Relaxed crystal structures

SiO2 (P3221), relaxed in r2SCAN:
{"group": "P3_221", "cell": {"a": 4.921, "c": 5.416}, "sites": [["Si", "3a", 0.469, 0, "2/3"], ["O", "6c", 0.4132, 0.269, 0.7846]]}

SiO2 (C2/c), relaxed in r2SCAN:
{"group": "C2/c", "cell": {"a": 7.148, "b": 12.397, "c": 7.189, "beta": 120.32}, "sites": [["Si", "8f", 0.1403, 0.1085, 0.0725], ["Si", "8f", 0.5071, 0.158, 0.5412], ["O", "4a", 0, 0, 0], ["O", "4e", 0.5, 0.1159, 0.75], ["O", "8f", 0.2653, 0.1239, 0.9394], ["O", "8f", 0.3122, 0.1036, 0.3279], ["O", "8f", 0.0179, 0.2117, 0.477]]}

SiO2 (R-3m), relaxed in r2SCAN:
{"group": "R-3m", "cell": {"a": 13.61, "c": 14.813}, "sites": [["Si", "36i", 1.0001, 0.2285, 0.1046], ["O", "18h", 0.9008, 0.0992, 0.122], ["O", "18g", 0.6477, 0, 0.5], ["O", "18h", 0.1199, 0.2398, 0.1308], ["O", "18f", 0, 0.2617, 0]]}

SiO2 (I4/m), relaxed in r2SCAN:
{"group": "I4/m", "cell": {"a": 9.273, "c": 13.588}, "sites": [["Si", "16i", 0.2336, 0.038, 0.114], ["Si", "4d", 0.5, 0, 0.25], ["O", "16i", 0.372, 0.0626, 0.1824], ["O", "8h", 0.2822, 0.0461, 0], ["O", "16i", 0.1179, 0.1635, 0.1368]]}

SiO2 (I-43m), relaxed in r2SCAN:
{"group": "I-43m", "cell": {"a": 8.776}, "sites": [["Si", "12d", 0.25, 0.5, 0], ["O", "24g", 0.1453, 0.1453, 0.46]]}

SiO2 (I41/amd), relaxed in r2SCAN:
{"group": "I4_1/amd", "origin": 2, "cell": {"a": 9.744, "c": 10.162}, "sites": [["Si", "16g", 0.1601, 0.4101, 0.875], ["O", "16f", 0.2062, 0.5, 0], ["O", "16h", 0, 0.436, 0.8426]]}

SiO2 (I4/mmm), relaxed in r2SCAN:
{"group": "I4/mmm", "cell": {"a": 14.149, "c": 10.281}, "sites": [["Si", "16l", 0.2662, 0.1113, 0], ["Si", "16k", 0.3903, 0.1097, 0.25], ["O", "8i", 0.2428, 0, 0], ["O", "8h", 0.1682, 0.1682, 0], ["O", "32o", 0.3263, 0.139, 0.1276], ["O", "16n", 0.3735, 0, 0.287]]}

SiO2 (P-421m), relaxed in r2SCAN:
{"group": "P-42_1m", "cell": {"a": 9.541, "c": 6.406}, "sites": [["Si", "2a", 0, 0, 0], ["Si", "8f", 0.8347, 0.1031, 0.3807], ["O", "4e", 0.1938, 0.3062, 0.6204], ["O", "8f", 0.9619, 0.1917, 0.4844], ["O", "8f", 0.8756, 0.0618, 0.144]]}
